Relaxed structures from a DFT study of Sn(iPr)(NMe2)3 adsorbed on α-cristobalite SiO2(101) with 4.9 single silanols per nm²

They can include metastable forms and reference structures, such as a clean host or a free molecule. Learned potentials proposed many of the starting structures, and made any amorphous part.

A slab (C9H41N3O64Si32Sn), relaxed in r2SCAN+rVV10 with the first 40 atoms held:
150
Lattice="12.8567 0 0 -2.0524 12.6918 0 0 0 32" pbc="T T F"
H 7.08 2.814 5
H 3.353 5.987 5
H -0.375 9.16 5
H 8.755 12.333 5
H 1.73 0.184 5.474
H 10.859 3.357 5.474
H 7.132 6.53 5.474
H 3.405 9.703 5.474
O 5.86 1.102 6.332
O 2.133 4.275 6.332
O 11.262 7.448 6.332
O 7.535 10.621 6.332
Si 6.589 2.542 6.355
Si 2.862 5.715 6.355
Si -0.866 8.888 6.355
Si 8.264 12.061 6.355
Si 2.254 0.294 6.843
O 9.267 0.518 6.773
Si 11.383 3.467 6.843
O 5.539 3.691 6.773
Si 7.656 6.64 6.843
O 1.812 6.864 6.773
Si 3.929 9.813 6.843
O 10.941 10.037 6.773
O 0 2.816 6.898
O 9.129 5.989 6.898
O 5.402 9.162 6.898
O 1.675 12.335 6.898
Si 5.232 0.017 7.345
O 2.383 1.84 7.29
Si 1.505 3.19 7.345
O 11.512 5.013 7.29
Si 10.634 6.363 7.345
O 7.785 8.186 7.29
Si 6.907 9.536 7.345
O 4.058 11.358 7.29
O 7.806 2.577 7.414
O 4.078 5.75 7.414
O 0.351 8.923 7.414
O 9.48 12.096 7.414
Si 1.646 8.065 7.848
Si 9.103 1.716 7.858
O 10.406 2.673 7.864
Si 5.378 4.897 7.858
O 6.685 5.845 7.863
O 2.953 9.013 7.865
Si 10.784 11.239 7.852
O -0.777 12.201 7.862
O 5.253 0.67 8.814
O 1.525 3.819 8.831
O 10.638 6.993 8.83
O 6.961 10.156 8.827
O 1.39 7.487 9.333
O 8.905 1.146 9.359
O 5.179 4.388 9.381
O 10.64 10.666 9.358
O -0.01 2.202 10.235
O 1.733 11.698 10.225
Si 4.591 0.416 10.257
Si 0.827 3.59 10.261
O 9.182 5.347 10.282
Si 9.968 6.766 10.274
O 5.442 8.545 10.252
Si 6.255 9.951 10.26
O 5.264 11.191 10.51
O 3.573 1.635 10.579
O -0.165 4.82 10.585
O 8.953 7.98 10.6
Si 9.323 1.342 10.911
Si 5.607 4.601 10.93
Si 1.898 7.694 10.854
Si 11.082 10.913 10.898
O 3.365 7.054 11.015
O 10.809 0.762 11.189
O 7.073 3.981 11.195
O 2.043 9.257 11.225
O -0.307 10.335 11.233
O -1.698 12.488 11.249
O 9.42 2.912 11.296
O 5.739 0.42 11.382
Si 12.357 1.155 11.376
O 1.963 3.558 11.413
Si 8.632 4.314 11.409
O 5.714 6.152 11.384
O 11.132 6.79 11.396
Si 4.865 7.534 11.386
O 7.407 9.939 11.403
Si 1.265 10.663 11.39
Si 3.319 2.733 11.739
Si -0.403 5.929 11.743
Si 8.759 9.113 11.746
O 4.543 3.785 11.842
O 0.863 6.928 11.839
O 9.999 10.147 11.821
Si 4.976 12.181 11.783
O 8.296 0.544 11.868
O -0.262 1.831 12.849
O 4.987 8.238 12.841
O 1.621 11.325 12.839
O 8.849 4.975 12.886
H 4.822 9.196 12.911
H 2.574 11.307 13.059
O 4.691 11.363 13.104
H 3.363 1.074 13.239
H 0.656 1.811 13.154
O 3.023 1.974 13.155
H 9.768 5.116 13.153
O -0.742 5.18 13.152
O 8.653 8.436 13.219
H -0.424 4.276 13.251
H 8.213 7.581 13.268
H 6.114 1.434 13.738
H 6.235 3.19 13.781
H 7.885 12.548 13.751
H 8.337 10.842 13.94
H 5.874 11.337 14.121
H 8.486 2.146 14.152
C 6.344 2.284 14.383
C 7.925 11.712 14.449
N 6.565 11.407 14.94
C 7.754 2.222 14.96
H 6.881 9.329 15.034
H 5.588 2.325 15.173
H 7.922 4.338 15.249
H 3.593 11.26 15.228
H 8.574 11.96 15.292
C 6.534 10.133 15.685
C 8.052 3.429 15.843
H 2.453 12.499 15.769
H 5.517 9.93 16.015
Sn 7.901 0.397 16.123
C 3.163 11.73 16.113
H 9.07 3.432 16.235
H 10.533 1.768 16.644
H 7.188 10.201 16.556
H 7.365 3.485 16.692
H 2.583 10.974 16.658
N 4.204 12.265 16.979
N 9.242 0.424 17.619
H 11.352 0.536 17.606
C 10.467 1.19 17.568
H 5.014 1.089 17.84
C 5.7 0.275 18.123
H 10.545 1.893 18.41
H 6.493 0.699 18.744
H 6.185 11.653 18.735
H 3.076 12.266 18.745
H 7.953 11.546 18.813
C 7.102 12.243 18.769
H 9.156 0.123 19.709

A slab (C9H41N3O64Si32Sn), relaxed in r2SCAN+rVV10 with the first 40 atoms held:
150
Lattice="12.8567 0 0 -2.0524 12.6918 0 0 0 32" pbc="T T F"
H 7.08 2.814 5
H 3.353 5.987 5
H -0.375 9.16 5
H 8.755 12.333 5
H 1.73 0.184 5.474
H 10.859 3.357 5.474
H 7.132 6.53 5.474
H 3.405 9.703 5.474
O 5.86 1.102 6.332
O 2.133 4.275 6.332
O 11.262 7.448 6.332
O 7.535 10.621 6.332
Si 6.589 2.542 6.355
Si 2.862 5.715 6.355
Si -0.866 8.888 6.355
Si 8.264 12.061 6.355
Si 2.254 0.294 6.843
O 9.267 0.518 6.773
Si 11.383 3.467 6.843
O 5.539 3.691 6.773
Si 7.656 6.64 6.843
O 1.812 6.864 6.773
Si 3.929 9.813 6.843
O 10.941 10.037 6.773
O 0 2.816 6.898
O 9.129 5.989 6.898
O 5.402 9.162 6.898
O 1.675 12.335 6.898
Si 5.232 0.017 7.345
O 2.383 1.84 7.29
Si 1.505 3.19 7.345
O 11.512 5.013 7.29
Si 10.634 6.363 7.345
O 7.785 8.186 7.29
Si 6.907 9.536 7.345
O 4.058 11.358 7.29
O 7.806 2.577 7.414
O 4.078 5.75 7.414
O 0.351 8.923 7.414
O 9.48 12.096 7.414
Si 1.652 8.061 7.849
Si 9.108 1.721 7.854
O 10.405 2.682 7.863
Si 5.374 4.889 7.861
O 6.678 5.848 7.863
O 2.95 9.024 7.864
Si 10.781 11.24 7.858
O -0.773 12.193 7.862
O 5.226 0.651 8.831
O 1.5 3.891 8.783
O 10.647 7.002 8.827
O 6.934 10.167 8.828
O 1.495 7.448 9.34
O 8.958 1.158 9.366
O 5.202 4.323 9.372
O 10.607 10.699 9.377
O 0.011 2.262 10.212
Si 0.805 3.679 10.21
O 9.072 5.419 10.228
Si 9.911 6.807 10.24
O 5.352 8.585 10.227
Si 6.191 9.972 10.236
Si 4.522 0.502 10.278
O 1.669 11.782 10.309
O -0.259 4.865 10.507
O 8.907 8.038 10.532
O 5.196 11.21 10.515
O 3.524 1.725 10.57
Si 9.009 1.692 10.898
Si 5.206 4.835 10.915
Si 1.484 8.019 10.856
O 0.669 9.405 10.854
Si 10.653 11.225 10.914
O 8.167 3.066 11.005
O 4.411 6.239 10.999
O 9.877 12.631 11.037
O 1.976 3.755 11.299
O 5.705 0.484 11.398
Si 12.036 1.511 11.393
O 10.497 2.027 11.431
Si 8.229 4.631 11.373
O 11.025 6.788 11.417
Si 4.487 7.804 11.362
O 2.967 8.34 11.419
O 7.308 9.956 11.411
Si 0.799 10.93 11.38
O 6.705 5.154 11.45
O -0.713 11.481 11.469
Si -0.494 5.919 11.71
Si 8.654 9.11 11.719
Si 4.964 12.287 11.702
O 8.307 0.567 11.834
Si 3.188 2.769 11.795
O 0.765 6.93 11.819
O 9.911 10.114 11.836
O 4.521 3.743 11.889
O -0.143 1.893 12.817
O 8.888 4.958 12.83
O 5.137 8.136 12.823
H 0.838 1.849 12.926
H 9.846 4.856 12.933
H 6.095 8.043 12.928
O 1.468 11.024 12.856
H 2.431 10.977 12.905
O 2.714 2.069 13.118
O -0.819 5.123 13.096
O 8.314 8.325 13.109
O 4.644 11.489 13.091
H -0.406 4.258 13.227
H 5.106 10.658 13.246
H 8.799 7.513 13.293
H 2.265 5.039 13.405
H 6.265 3.992 13.937
H 3.681 5.959 13.933
H 5.712 1.316 14.168
C 2.696 5.604 14.241
H 3.402 1.778 14.332
H 2.062 6.484 14.405
H 2.729 12.542 14.489
H 5.697 6.332 14.644
H 7.438 6.056 14.745
C 5.12 0.792 14.919
C 6.308 4.252 14.997
H 1.074 3.59 15.107
C 6.47 5.761 15.16
N 3.949 1.608 15.279
H 8.393 3.831 15.259
N 2.779 4.827 15.469
H 7.383 2.419 15.552
C 7.442 3.5 15.686
H 0.704 12.63 15.714
H 5.743 0.581 15.79
Sn 4.39 3.673 15.828
C 1.481 4.295 15.85
H 0.764 5.118 15.953
C 3.04 0.884 16.183
H 6.46 6.054 16.214
H 2.143 1.478 16.352
H 7.469 3.71 16.758
H 1.544 3.783 16.814
H 3.517 0.688 17.143
N 4.28 3.456 17.84
H 5.576 1.799 17.87
H 3.169 5.214 18.099
C 5.197 2.579 18.535
C 3.808 4.542 18.674
H 6.069 3.111 18.95
H 4.632 5.137 19.1
H 4.695 2.078 19.375
H 3.22 4.152 19.517

A slab (C9H41N3O64Si32Sn), relaxed in r2SCAN+rVV10 with the first 40 atoms held:
150
Lattice="12.8567 0 0 -2.0524 12.6918 0 0 0 32" pbc="T T F"
H 7.08 2.814 5
H 3.353 5.987 5
H -0.375 9.16 5
H 8.755 12.333 5
H 1.73 0.184 5.474
H 10.859 3.357 5.474
H 7.132 6.53 5.474
H 3.405 9.703 5.474
O 5.86 1.102 6.332
O 2.133 4.275 6.332
O 11.262 7.448 6.332
O 7.535 10.621 6.332
Si 6.589 2.542 6.355
Si 2.862 5.715 6.355
Si -0.866 8.888 6.355
Si 8.264 12.061 6.355
Si 2.254 0.294 6.843
O 9.267 0.518 6.773
Si 11.383 3.467 6.843
O 5.539 3.691 6.773
Si 7.656 6.64 6.843
O 1.812 6.864 6.773
Si 3.929 9.813 6.843
O 10.941 10.037 6.773
O 0 2.816 6.898
O 9.129 5.989 6.898
O 5.402 9.162 6.898
O 1.675 12.335 6.898
Si 5.232 0.017 7.345
O 2.383 1.84 7.29
Si 1.505 3.19 7.345
O 11.512 5.013 7.29
Si 10.634 6.363 7.345
O 7.785 8.186 7.29
Si 6.907 9.536 7.345
O 4.058 11.358 7.29
O 7.806 2.577 7.414
O 4.078 5.75 7.414
O 0.351 8.923 7.414
O 9.48 12.096 7.414
Si 9.099 1.718 7.85
Si 5.38 4.894 7.849
O 10.405 2.669 7.866
O 6.679 5.852 7.863
Si 1.648 8.063 7.858
O 2.953 9.017 7.865
Si 10.78 11.244 7.865
O -0.767 12.186 7.861
O 5.256 0.643 8.829
O 1.567 3.797 8.833
O 10.664 6.997 8.829
O 6.933 10.175 8.824
O 8.826 1.147 9.334
O 5.203 4.332 9.351
O 1.444 7.498 9.362
O 10.586 10.748 9.396
O 0.074 2.117 10.211
O 9.186 5.32 10.213
O 5.419 8.521 10.202
Si 6.236 9.919 10.246
Si 4.569 0.405 10.262
Si 0.863 3.523 10.259
Si 9.997 6.724 10.266
O 1.733 11.675 10.254
O -0.148 4.759 10.52
O 3.568 1.624 10.586
O 8.991 7.942 10.612
O 5.227 11.132 10.583
Si 9.35 1.332 10.853
Si 5.648 4.561 10.89
Si 1.873 7.682 10.914
O 10.811 0.696 10.991
Si 11.003 10.97 10.952
O 7.114 3.958 11.179
O 3.364 7.119 11.169
O -0.379 10.361 11.217
O 9.464 2.894 11.257
O 5.755 6.131 11.267
O 1.945 9.248 11.317
O 5.722 0.417 11.401
Si 12.296 1.226 11.441
O 2 3.553 11.419
Si 8.675 4.293 11.367
O 11.14 6.692 11.409
Si 4.912 7.501 11.363
O 7.383 9.893 11.387
Si 1.183 10.667 11.406
O -1.782 12.498 11.455
Si 3.354 2.738 11.75
Si -0.394 5.801 11.731
Si 8.73 9.067 11.742
Si 4.993 12.245 11.735
O 8.309 0.554 11.834
O 4.579 3.792 11.817
O 0.848 6.845 11.847
O 9.961 10.105 11.856
O 12.322 2.053 12.786
O 8.955 4.992 12.819
O 5.162 8.226 12.811
O 1.469 11.368 12.861
H -0.571 3.976 13.006
O -0.706 4.951 13.082
H 9.884 4.961 13.097
H 6.075 8.175 13.129
H 2.394 11.343 13.145
O 4.66 11.486 13.146
H 3.442 1.047 13.172
O 3.234 1.988 13.188
O 8.403 8.338 13.171
H 4.92 10.557 13.199
H 8.704 7.425 13.258
H 8.76 12.077 13.517
H 7.492 10.881 13.756
H -0.243 1.497 14.095
H 1.74 0.198 14.168
C 7.948 11.778 14.184
H 7.19 12.562 14.159
H 10.621 2.775 14.371
H -1.722 11.858 14.398
H 8.918 2.709 14.861
C -1.12 12.645 14.854
H 1.698 2.509 14.954
N 0.097 1.149 15.09
C 9.925 3.015 15.18
H 9.908 4.106 15.298
C 0.892 2.265 15.647
H 9.221 10.751 15.595
C 8.414 11.49 15.604
H 0.244 3.132 15.777
H -0.698 12.282 15.795
H 6.86 10.077 16.079
Sn 11.304 0.631 16.385
N 10.338 2.401 16.433
C 7.273 11.004 16.491
H 6.458 11.732 16.524
H 1.313 1.981 16.614
H 8.366 2.305 17.251
C 9.384 2.64 17.501
H 7.589 10.802 17.517
H 9.328 3.716 17.713
H 10.12 11.049 18.129
N 12.092 0.454 18.223
H 9.694 2.136 18.419
H 12.178 2.521 18.553
C 10.426 11.87 18.782
H -1.342 11.794 18.922
C 12.475 1.587 19.034
H 0.705 1.622 19.201
H 9.959 11.703 19.763
H 11.995 1.549 20.023

A slab (C9H41N3O64Si32Sn), relaxed in r2SCAN+rVV10 with the first 40 atoms held:
150
Lattice="12.8567 0 0 -2.0524 12.6918 0 0 0 32" pbc="T T F"
H 7.08 2.814 5
H 3.353 5.987 5
H -0.375 9.16 5
H 8.755 12.333 5
H 1.73 0.184 5.474
H 10.859 3.357 5.474
H 7.132 6.53 5.474
H 3.405 9.703 5.474
O 5.86 1.102 6.332
O 2.133 4.275 6.332
O 11.262 7.448 6.332
O 7.535 10.621 6.332
Si 6.589 2.542 6.355
Si 2.862 5.715 6.355
Si -0.866 8.888 6.355
Si 8.264 12.061 6.355
Si 2.254 0.294 6.843
O 9.267 0.518 6.773
Si 11.383 3.467 6.843
O 5.539 3.691 6.773
Si 7.656 6.64 6.843
O 1.812 6.864 6.773
Si 3.929 9.813 6.843
O 10.941 10.037 6.773
O 0 2.816 6.898
O 9.129 5.989 6.898
O 5.402 9.162 6.898
O 1.675 12.335 6.898
Si 5.232 0.017 7.345
O 2.383 1.84 7.29
Si 1.505 3.19 7.345
O 11.512 5.013 7.29
Si 10.634 6.363 7.345
O 7.785 8.186 7.29
Si 6.907 9.536 7.345
O 4.058 11.358 7.29
O 7.806 2.577 7.414
O 4.078 5.75 7.414
O 0.351 8.923 7.414
O 9.48 12.096 7.414
Si 1.646 8.065 7.848
Si 9.103 1.716 7.858
O 10.406 2.673 7.864
Si 5.378 4.897 7.858
O 6.685 5.845 7.863
O 2.953 9.013 7.865
Si 10.784 11.239 7.852
O -0.777 12.201 7.862
O 5.254 0.67 8.815
O 1.526 3.818 8.831
O 10.637 6.993 8.83
O 6.961 10.156 8.826
O 1.39 7.487 9.333
O 8.906 1.146 9.359
O 5.18 4.387 9.381
O 10.64 10.666 9.357
O -0.012 2.204 10.236
O 1.732 11.7 10.226
Si 4.592 0.417 10.258
Si 0.827 3.591 10.261
O 9.181 5.349 10.281
Si 9.968 6.768 10.275
O 5.442 8.547 10.252
Si 6.255 9.953 10.259
O 5.264 11.194 10.508
O 3.575 1.636 10.579
O -0.162 4.822 10.584
O 8.954 7.982 10.603
Si 9.323 1.343 10.911
Si 5.607 4.602 10.93
Si 1.899 7.694 10.854
Si 11.083 10.914 10.897
O 3.365 7.054 11.015
O 10.809 0.763 11.191
O 7.074 3.982 11.195
O 2.043 9.258 11.224
O -0.307 10.336 11.234
O -1.696 12.49 11.246
O 9.421 2.913 11.294
O 5.739 0.42 11.384
Si 12.357 1.157 11.376
O 1.963 3.558 11.414
Si 8.632 4.315 11.408
O 5.715 6.153 11.383
O 11.133 6.791 11.396
Si 4.865 7.534 11.386
O 7.407 9.941 11.402
Si 1.266 10.664 11.39
Si 3.32 2.734 11.739
Si -0.402 5.93 11.743
Si 8.758 9.116 11.747
O 4.543 3.786 11.842
O 0.864 6.93 11.84
O 9.999 10.151 11.821
Si 4.977 12.181 11.783
O 8.296 0.546 11.869
O -0.26 1.83 12.85
O 4.987 8.238 12.841
O 1.622 11.325 12.839
O 8.852 4.974 12.886
H 4.826 9.196 12.911
H 2.575 11.306 13.058
O 4.695 11.361 13.102
H 3.367 1.074 13.238
H 0.658 1.812 13.153
O 3.027 1.974 13.155
H 9.772 5.115 13.151
O -0.743 5.182 13.152
O 8.651 8.442 13.221
H -0.42 4.279 13.253
H 8.217 7.585 13.271
H 6.186 1.523 13.698
H 7.896 12.568 13.739
H 6.322 3.275 13.787
H 8.345 10.862 13.928
H 5.882 11.358 14.12
H 8.556 2.19 14.168
C 6.413 2.354 14.368
C 7.937 11.733 14.437
N 6.578 11.433 14.934
C 7.813 2.266 14.966
H 6.889 9.354 15.038
H 5.644 2.384 15.145
H 3.605 11.295 15.226
H 8.003 4.375 15.28
H 8.59 11.98 15.277
C 6.549 10.164 15.687
H 2.479 12.56 15.736
C 8.114 3.459 15.867
H 5.533 9.964 16.025
Sn 7.925 0.429 16.117
C 3.174 11.785 16.099
H 9.125 3.444 16.274
H 10.575 1.758 16.646
H 7.209 10.234 16.554
H 2.577 11.047 16.65
H 7.415 3.515 16.706
N 4.215 12.317 16.967
N 9.259 0.437 17.62
H 11.371 0.52 17.62
C 10.495 1.185 17.573
H 5.041 1.174 17.796
C 5.709 0.351 18.096
H 10.578 1.892 18.411
H 6.503 0.768 18.721
H 6.173 11.687 18.735
H 3.067 12.359 18.72
H 7.939 11.556 18.828
C 7.098 12.265 18.773
H 9.152 0.15 19.71

A slab (C9H41N3O64Si32Sn), relaxed in r2SCAN+rVV10 with the first 40 atoms held:
150
Lattice="12.8567 0 0 -2.0524 12.6918 0 0 0 32" pbc="T T F"
H 7.08 2.814 5
H 3.353 5.987 5
H -0.375 9.16 5
H 8.755 12.333 5
H 1.73 0.184 5.474
H 10.859 3.357 5.474
H 7.132 6.53 5.474
H 3.405 9.703 5.474
O 5.86 1.102 6.332
O 2.133 4.275 6.332
O 11.262 7.448 6.332
O 7.535 10.621 6.332
Si 6.589 2.542 6.355
Si 2.862 5.715 6.355
Si -0.866 8.888 6.355
Si 8.264 12.061 6.355
Si 2.254 0.294 6.843
O 9.267 0.518 6.773
Si 11.383 3.467 6.843
O 5.539 3.691 6.773
Si 7.656 6.64 6.843
O 1.812 6.864 6.773
Si 3.929 9.813 6.843
O 10.941 10.037 6.773
O 0 2.816 6.898
O 9.129 5.989 6.898
O 5.402 9.162 6.898
O 1.675 12.335 6.898
Si 5.232 0.017 7.345
O 2.383 1.84 7.29
Si 1.505 3.19 7.345
O 11.512 5.013 7.29
Si 10.634 6.363 7.345
O 7.785 8.186 7.29
Si 6.907 9.536 7.345
O 4.058 11.358 7.29
O 7.806 2.577 7.414
O 4.078 5.75 7.414
O 0.351 8.923 7.414
O 9.48 12.096 7.414
Si 1.645 8.064 7.848
Si 9.103 1.716 7.858
O 10.407 2.672 7.864
Si 5.378 4.897 7.858
O 6.685 5.845 7.863
O 2.953 9.013 7.865
Si 10.784 11.239 7.852
O -0.777 12.201 7.862
O 5.253 0.67 8.815
O 1.525 3.818 8.831
O 10.639 6.993 8.829
O 6.962 10.155 8.827
O 1.387 7.487 9.333
O 8.905 1.148 9.36
O 5.18 4.388 9.381
O 10.639 10.666 9.357
O -0.009 2.2 10.235
O 1.733 11.697 10.225
Si 4.591 0.414 10.258
Si 0.827 3.588 10.261
O 9.184 5.345 10.279
Si 9.968 6.765 10.274
O 5.443 8.544 10.252
Si 6.256 9.95 10.26
O 5.265 11.191 10.509
O 3.574 1.633 10.58
O -0.165 4.818 10.586
O 8.953 7.977 10.601
Si 9.323 1.341 10.912
Si 5.607 4.602 10.931
Si 1.897 7.692 10.853
Si 11.081 10.911 10.897
O 3.364 7.051 11.01
O 10.809 0.762 11.189
O 7.074 3.984 11.196
O 2.042 9.255 11.226
O -0.308 10.333 11.232
O -1.698 12.486 11.249
O 9.419 2.911 11.299
O 5.74 0.418 11.383
Si 12.357 1.154 11.376
O 1.964 3.557 11.414
Si 8.633 4.315 11.408
O 5.713 6.153 11.386
O 11.133 6.789 11.395
Si 4.863 7.534 11.385
O 7.408 9.937 11.404
Si 1.265 10.661 11.39
Si 3.32 2.732 11.739
Si -0.403 5.927 11.743
Si 8.758 9.11 11.747
O 4.545 3.784 11.842
O 0.865 6.925 11.84
O 9.998 10.146 11.82
Si 4.977 12.179 11.783
O 8.296 0.543 11.87
O -0.262 1.83 12.849
O 4.976 8.239 12.84
O 1.619 11.323 12.839
O 8.854 4.98 12.883
H 4.817 9.198 12.909
H 2.572 11.304 13.059
O 4.692 11.36 13.103
H 3.364 1.073 13.238
H 0.655 1.809 13.156
O 3.026 1.974 13.156
H 9.775 5.113 13.15
O -0.746 5.181 13.153
O 8.651 8.431 13.219
H -0.422 4.279 13.255
H 8.248 7.559 13.262
H 6.162 1.473 13.706
H 6.283 3.228 13.774
H 7.892 12.553 13.752
H 8.33 10.843 13.932
H 5.873 11.348 14.124
H 8.527 2.174 14.167
C 6.382 2.313 14.366
C 7.927 11.714 14.446
N 6.566 11.418 14.94
C 7.782 2.245 14.964
H 6.868 9.338 15.036
H 5.613 2.346 15.143
H 3.602 11.274 15.241
H 7.95 4.358 15.267
H 8.581 11.952 15.288
C 6.531 10.146 15.689
H 2.471 12.53 15.762
C 8.069 3.446 15.859
H 5.515 9.95 16.026
Sn 7.915 0.414 16.122
C 3.172 11.758 16.119
H 9.08 3.445 16.268
H 10.55 1.776 16.629
H 7.192 10.21 16.555
H 7.368 3.5 16.696
H 2.584 11.014 16.67
N 4.215 12.293 16.983
N 9.262 0.436 17.613
H 11.372 0.552 17.598
C 10.486 1.203 17.557
H 5.046 1.152 17.815
C 5.712 0.327 18.114
H 10.564 1.912 18.395
H 6.506 0.739 18.74
H 6.203 11.674 18.737
H 3.066 12.336 18.735
H 7.971 11.565 18.816
C 7.121 12.263 18.768
H 9.176 0.149 19.704

A slab (C9H41N3O64Si32Sn), relaxed in r2SCAN+rVV10 with the first 40 atoms held:
150
Lattice="12.8567 0 0 -2.0524 12.6918 0 0 0 32" pbc="T T F"
H 7.08 2.814 5
H 3.353 5.987 5
H -0.375 9.16 5
H 8.755 12.333 5
H 1.73 0.184 5.474
H 10.859 3.357 5.474
H 7.132 6.53 5.474
H 3.405 9.703 5.474
O 5.86 1.102 6.332
O 2.133 4.275 6.332
O 11.262 7.448 6.332
O 7.535 10.621 6.332
Si 6.589 2.542 6.355
Si 2.862 5.715 6.355
Si -0.866 8.888 6.355
Si 8.264 12.061 6.355
Si 2.254 0.294 6.843
O 9.267 0.518 6.773
Si 11.383 3.467 6.843
O 5.539 3.691 6.773
Si 7.656 6.64 6.843
O 1.812 6.864 6.773
Si 3.929 9.813 6.843
O 10.941 10.037 6.773
O 0 2.816 6.898
O 9.129 5.989 6.898
O 5.402 9.162 6.898
O 1.675 12.335 6.898
Si 5.232 0.017 7.345
O 2.383 1.84 7.29
Si 1.505 3.19 7.345
O 11.512 5.013 7.29
Si 10.634 6.363 7.345
O 7.785 8.186 7.29
Si 6.907 9.536 7.345
O 4.058 11.358 7.29
O 7.806 2.577 7.414
O 4.078 5.75 7.414
O 0.351 8.923 7.414
O 9.48 12.096 7.414
Si 9.106 1.72 7.851
O 10.408 2.676 7.864
Si 5.377 4.891 7.857
O 6.68 5.845 7.864
Si 1.65 8.068 7.856
O 2.957 9.016 7.864
Si 10.774 11.238 7.851
O -0.775 12.187 7.865
O 5.281 0.628 8.834
O 1.539 3.832 8.823
O 10.667 7 8.825
O 6.927 10.167 8.828
O 10.521 10.675 9.343
O 8.922 1.156 9.352
O 5.18 4.328 9.361
O 1.448 7.529 9.368
O 0.105 2.119 10.197
O 9.187 5.332 10.214
O 1.767 11.646 10.246
Si 4.616 0.362 10.278
Si 0.873 3.546 10.258
Si 9.987 6.74 10.257
O 5.492 8.492 10.255
Si 6.268 9.917 10.275
O 3.595 1.581 10.575
O -0.162 4.737 10.607
O 8.975 7.947 10.599
O 5.25 11.119 10.619
Si 9.394 1.369 10.887
Si 5.638 4.514 10.906
Si 1.904 7.72 10.911
Si 11.046 10.845 10.864
O -0.344 10.205 10.998
O 10.869 0.762 11.131
O 7.122 3.926 11.143
O 3.382 7.118 11.14
O 9.509 2.935 11.273
O 5.733 6.075 11.313
O -1.684 12.403 11.285
O 5.763 0.381 11.418
Si 12.422 1.109 11.354
O 2.027 3.551 11.391
Si 8.668 4.308 11.366
O 11.142 6.73 11.392
Si 4.93 7.473 11.389
O 1.987 9.261 11.386
O 7.436 9.93 11.395
Si 1.162 10.667 11.4
Si 3.347 2.676 11.739
Si -0.392 5.866 11.743
O 8.345 0.593 11.831
O 4.602 3.696 11.845
O 0.87 6.872 11.833
Si 8.75 9.062 11.753
O 10.023 10.057 11.847
Si 5.056 12.243 11.78
O -0.195 1.841 12.796
O 8.896 5.025 12.818
O 1.258 11.435 12.802
O 5.119 8.176 12.852
H 0.715 1.791 13.124
O 3.005 1.893 13.128
H 3.249 0.953 13.152
H 9.8 4.98 13.157
O -0.724 5.145 13.168
H 8.674 7.388 13.232
H 6.027 8.229 13.179
O 8.43 8.32 13.168
H 4.715 10.601 13.238
O 4.946 11.536 13.232
H -0.423 4.234 13.268
H 0.4 8.51 13.659
H 1.241 10.852 13.735
H 2.798 8.933 13.99
H -1.147 12.033 14.289
H -0.791 9.511 14.498
C 0.179 9.018 14.602
H 2.695 12.454 14.697
N 1.225 10.009 14.895
C 2.543 9.365 14.963
H 12.44 0.22 15.058
H 1.239 0.8 15.224
H 3.302 10.103 15.229
C -1.432 12.59 15.186
H 0.104 8.247 15.38
H 4.396 1.326 15.466
C 4.89 0.352 15.604
H 5.968 0.539 15.692
H 2.569 8.558 15.707
H 10.971 10.865 16.393
C -1.278 11.773 16.465
Sn 0.77 11.09 16.648
N 2.366 12.327 16.776
H 12.179 0.188 17.625
C -1.685 12.563 17.705
H 0.971 0.777 17.813
C 4.593 0.398 17.997
H 4.09 1.378 17.971
H 5.661 0.59 18.167
N 0.995 9.945 18.295
H 3.079 10.155 18.316
H -1.045 9.459 18.414
H 0.035 8.06 18.527
H 2.522 8.479 18.492
H -1.58 11.982 18.623
C -0.08 9.122 18.8
C 2.301 9.526 18.754
H 2.161 12.534 18.857
H 2.375 9.609 19.848
H -0.129 9.17 19.898
